Relaxed point defects in SnCa3Te4 (R-3m)

Each is one defect in a periodic cell, named by the atoms that it adds and removes. Nearby atoms may have rearranged, and its site needn't be the most stable one. Unless it was free, the lattice is the bulk crystal's, which may come from another functional.

One Sn vacancy (Ca24Sn7Te32), relaxed in r2SCAN:
63
Lattice="2.257 -11.7279 0 -9.0281 -15.6372 0 4.5141 -28.6682 -14.8198" pbc="T T T"
Sn -0.045 -52.194 -14.818
Sn -2.314 -48.125 -14.786
Sn -0.107 -44.302 -14.786
Te -2.201 -45.642 -12.958
Te -0.055 -41.724 -12.962
Te -4.528 -41.598 -12.968
Te -2.212 -37.785 -12.954
Te 2.248 -37.785 -12.967
Te 0.019 -33.92 -12.954
Te 4.509 -33.819 -12.962
Te 2.164 -30.009 -12.971
Ca -2.295 -43.015 -11.131
Ca -4.508 -39.084 -11.096
Ca -0.001 -39.105 -11.078
Ca -2.262 -35.181 -11.093
Ca 2.266 -35.178 -11.076
Ca -0.004 -31.285 -11.096
Ca 4.503 -31.238 -11.129
Ca 2.281 -27.381 -11.14
Te -2.26 -40.401 -9.254
Te -4.527 -36.48 -9.253
Te 0.006 -36.493 -9.251
Te -2.271 -32.57 -9.255
Te 2.26 -32.575 -9.254
Te 0.007 -28.665 -9.265
Te 4.505 -28.662 -9.271
Te 2.258 -24.768 -9.263
Ca -2.261 -37.787 -7.412
Ca -4.515 -33.879 -7.409
Ca -2.258 -29.968 -7.414
Ca -0.001 -26.065 -7.406
Ca 4.512 -26.061 -7.41
Ca -2.259 -22.153 -7.409
Ca 2.254 -22.154 -7.41
Ca 0 -18.245 -7.407
Te -4.519 -31.266 -5.557
Te -2.268 -27.369 -5.555
Te -4.522 -23.458 -5.564
Te 0.01 -23.463 -5.564
Te 2.265 -19.552 -5.567
Te -2.266 -19.54 -5.567
Te -0.001 -15.632 -5.566
Te -6.766 -27.37 -5.549
Ca -4.544 -28.653 -3.682
Ca -6.768 -24.794 -3.69
Ca -2.256 -24.749 -3.724
Ca -4.528 -20.854 -3.743
Ca 0.002 -20.852 -3.726
Ca -2.26 -16.926 -3.741
Ca 2.248 -16.949 -3.724
Ca 0.033 -13.017 -3.687
Te -4.425 -26.025 -1.851
Te -6.769 -22.212 -1.857
Te -2.281 -22.111 -1.865
Te -4.512 -18.246 -1.852
Te -0.05 -18.247 -1.865
Te 2.266 -14.437 -1.852
Te -2.207 -14.311 -1.857
Te -0.061 -10.391 -1.86
Sn -2.259 -19.547 -0.001
Sn 0.036 -15.568 0.001
Sn -2.161 -11.732 -0.034
Sn 0.052 -7.907 -0.035
